Relaxed surfaces of Ba3PtNi2O9 (P63/mmc)

Miller indices refer to the conventional cell with roughly a = 5.7 Å, c = 15.1 Å. A slab's termination, or an adsorbate's site, needn't be the most stable one. Unless it was free, the lattice is the bulk crystal's, which may come from another functional.

A (11-22) slab (24 Ba, 16 Ni, 72 O and 8 Pt atoms), relaxed in r2SCAN+U with the first 46 atoms held:
120
Lattice="9.8081 0 0 0 16.0678 0 0 0 26.1935" pbc="T T F"
O 9.086 1.082 11.095
O 5.626 9.116 11.095
Pt 0 5.04 11.25
Pt 4.904 13.074 11.25
O 4.182 0.965 11.405
O 0.722 8.999 11.405
O 1.467 6.338 11.739
O 3.437 14.372 11.739
Ba 6.539 6.373 11.752
Ba 8.173 14.407 11.752
O 0.733 3.295 11.95
O 4.171 11.329 11.95
O 5.637 3.192 12.222
Ni 0 7.445 12.155
O 9.075 11.226 12.222
Ni 4.904 15.479 12.155
Ba 1.635 0.525 12.575
O 6.348 0.525 12.575
Ba 3.269 8.558 12.575
O 8.365 8.558 12.575
O 9.075 5.891 12.927
O 5.637 13.924 12.927
Ni 4.904 1.638 12.994
Ni 0 9.672 12.994
O 4.171 5.788 13.199
O 0.733 13.822 13.199
O 3.437 2.745 13.411
Ba 8.173 2.71 13.398
Ba 6.539 10.744 13.398
O 1.467 10.779 13.411
O 4.182 0.084 13.745
O 0.722 8.118 13.745
Pt 4.904 4.043 13.899
Pt 0 12.076 13.899
O 5.626 8.001 14.054
O 9.086 16.035 14.054
O 6.371 5.34 14.388
Ba 1.635 5.375 14.401
Ba 3.269 13.409 14.401
O 8.341 13.374 14.388
O 5.637 2.297 14.6
O 9.075 10.331 14.6
Ni 4.904 6.447 14.805
Ni 0 14.481 14.805
O 0.733 2.195 14.872
O 4.171 10.229 14.872
O 4.21 5.124 7.113
O 0.694 13.158 7.113
O 4.228 7.756 7.887
O 0.676 15.79 7.887
Ba 8.197 4.682 8.417
Ba 6.515 12.716 8.417
Pt 4.941 5.956 8.469
Pt 9.771 13.99 8.469
O 4.36 1.829 8.781
O 8.995 2.002 8.793
O 0.544 9.863 8.781
O 5.717 10.036 8.793
Ba 1.763 7.821 9.03
Ba 3.141 15.855 9.03
O 6.397 7.226 9.058
O 8.315 15.26 9.058
Ni 9.728 0.396 9.423
O 5.791 4.498 9.394
Ni 4.984 8.43 9.423
O 8.921 12.532 9.394
O 0.7 4.217 9.566
O 4.204 12.251 9.566
O 1.366 1.476 9.912
O 3.538 9.51 9.912
Ba 6.524 1.55 9.977
Ba 8.188 9.584 9.977
O 4.321 6.831 10.165
O 0.583 14.865 10.165
Ni 9.791 2.621 10.339
Ni 4.921 10.655 10.339
Ba 3.3 3.504 10.386
Ba 1.604 11.538 10.386
O 9.077 6.785 10.505
O 5.635 14.819 10.505
O 8.327 3.744 10.788
O 6.385 11.778 10.788
Ba 8.075 7.415 15.151
O 3.454 7.561 15.237
Ba 6.637 15.449 15.151
O 1.45 15.594 15.237
O 4.185 4.878 15.619
O 0.719 12.912 15.619
Ni 0.004 0.677 15.671
Ni 4.9 8.711 15.671
O 9.141 4.927 15.89
O 5.571 12.961 15.89
Ba 3.23 1.767 15.975
Ba 1.674 9.8 15.975
O 8.398 1.853 16.072
O 6.314 9.887 16.072
O 5.598 7.118 16.389
O 9.114 15.152 16.389
Pt 0.086 3.132 16.588
Pt 4.818 11.166 16.588
Ba 6.694 3.754 16.914
Ba 8.018 11.788 16.914
O 0.771 7.267 17.038
O 4.133 15.301 17.038
O 1.511 4.542 17.074
O 3.393 12.576 17.074
O 0.797 1.344 17.212
O 4.107 9.378 17.212
Ni 9.788 5.592 17.525
Ni 4.924 13.626 17.525
Ba 3.304 6.527 17.615
Ba 1.601 14.561 17.615
O 5.126 1.9 17.785
O 9.586 9.934 17.785
Ni 5.392 0.203 17.94
Ni 9.32 8.237 17.94
O 9.095 4.032 18.174
O 8.578 6.663 18.245
O 5.617 12.066 18.174
O 6.134 14.697 18.245

A (11-23) slab (30 Ba, 20 Ni, 90 O and 10 Pt atoms), relaxed in r2SCAN+U with the first 63 atoms held:
150
Lattice="9.8081 0 0 4.904 17.2702 0 0 0 29.2272" pbc="T T F"
Pt 9.808 3.761 12.148
Ni 4.904 9.463 12.117
Ni 9.808 15.329 12.179
O 0.733 1.929 12.572
O 5.626 7.812 12.621
O 6.371 10.492 12.699
Ba 11.443 10.46 12.681
O 10.542 13.675 12.704
O 5.637 1.786 12.825
O 1.467 4.969 12.83
Ba 6.539 5.001 12.849
Ba 6.539 16.366 12.765
O 11.252 16.366 12.765
O 10.53 7.649 12.909
O 5.637 13.532 12.957
Ni 4.904 0.132 13.35
Ni 9.808 5.998 13.412
Pt 4.904 11.7 13.381
O 4.171 9.868 13.805
Ba 8.173 1.129 13.913
O 3.437 1.161 13.932
O 9.075 4.344 13.937
O 9.086 15.751 13.853
Ba 3.269 7.034 13.997
O 8.365 7.034 13.997
O 9.075 9.725 14.058
Ba 8.173 12.94 14.081
O 13.245 12.907 14.063
O 13.99 15.588 14.141
O 4.171 4.201 14.19
Pt 4.904 2.369 14.614
Ni 9.808 8.071 14.583
Ni 4.904 13.937 14.645
O 5.637 0.536 15.038
O 10.53 6.419 15.086
Ba 6.539 9.068 15.146
O 11.275 9.1 15.164
O 5.637 12.283 15.169
O 6.348 14.973 15.23
Ba 11.443 14.973 15.23
O 0.733 0.393 15.291
Ba 1.635 3.608 15.314
O 6.371 3.576 15.296
O 5.626 6.257 15.374
O 10.542 12.14 15.422
Pt 9.808 10.307 15.846
Ni 4.904 16.009 15.815
Ni 4.904 4.605 15.877
O 9.075 8.475 16.27
O 4.182 14.358 16.318
O 4.171 2.951 16.402
Ba 8.173 17.006 16.379
O 13.245 17.039 16.397
O 3.46 5.642 16.463
Ba 8.173 5.642 16.463
O 4.171 8.332 16.523
O 8.341 11.515 16.528
Ba 13.077 11.547 16.547
O 9.086 14.195 16.607
O 9.075 2.808 16.655
Ni 4.904 6.678 17.048
Pt 9.808 0.976 17.079
Ni 9.808 12.544 17.11
O 10.479 10.353 8.075
Ba 6.813 7.805 8.326
O 11.428 7.908 8.281
Ni 9.89 8.706 8.653
O 9.013 7.172 9.053
O 8.274 9.773 9.062
Ba 2.976 9.829 9.165
O 8.925 12.566 9.182
O 9.162 0.941 9.257
O 4.277 6.758 9.272
O 4.905 3.129 9.421
Ba 8.015 15.764 9.448
O 13.101 15.827 9.423
Ni 9.674 10.896 9.618
Pt 4.958 4.887 9.768
Ni 4.837 16.56 9.815
Ba 11.143 6.06 10.059
O 5.727 14.951 10.108
O 11.194 11.876 10.237
O 1.553 0.407 10.302
Ba 6.801 0.596 10.305
O 10.431 9.292 10.255
O 10.621 3.201 10.397
O 6.288 6.258 10.408
O 5.589 8.972 10.413
Ba 6.619 12.248 10.537
O 10.474 14.961 10.489
Ni 9.898 1.509 10.827
Ni 4.87 7.334 10.942
Pt 9.777 13.11 10.901
O 8.389 2.502 11.446
O 4.162 5.662 11.411
O 8.98 11.33 11.401
O 14.074 17.135 11.421
Ba 3.124 2.418 11.525
O 3.464 8.42 11.523
Ba 13.024 14.311 11.482
Ba 8.212 8.535 11.634
O 4.181 11.133 11.567
O 8.3 14.313 11.623
O 9.097 17.001 11.656
O 9.063 5.601 11.765
O 5.642 16.404 17.467
O 5.609 5.002 17.574
Ba 11.516 7.649 17.556
O 6.406 7.662 17.608
O 10.545 10.888 17.642
Ba 6.469 13.538 17.607
Ba 6.691 2.323 17.711
O 11.233 13.59 17.733
O 1.428 2.24 17.783
O 10.494 4.906 17.842
O 5.706 10.666 17.825
O 10.521 16.333 17.819
Pt 4.94 8.878 18.325
Ni 9.819 14.666 18.298
Ni 9.744 3.251 18.39
O 4.21 7.027 18.735
O 9 1.557 18.821
Ba 3.025 4.064 18.846
O 9.097 13.018 18.817
O 8.382 15.737 18.811
O 8.285 4.374 18.911
Ba 8.09 10.235 18.946
O 9.096 7.182 18.967
O 3.516 10.094 18.987
O 4.252 12.669 18.972
Ba 13.302 15.851 19.149
Pt 9.69 17.134 19.431
Ni 9.763 5.414 19.515
Ni 5.018 11.083 19.606
O 4.809 1.639 19.726
Ba 6.675 6.43 19.925
O 10.442 3.797 19.997
O 11.185 6.444 20.022
O 10.382 15.283 19.971
O 5.777 9.403 20.051
Ba 11.688 11.913 20.142
O 6.443 12.197 20.14
O 5.647 14.798 20.153
Pt 9.929 7.88 20.627
Ni 4.778 13.26 20.575
O 13.041 14.017 20.944
Ba 7.862 14.202 20.922
O 9.946 9.66 20.981
O 9.098 6.101 21.102
O 4.235 11.608 21.162
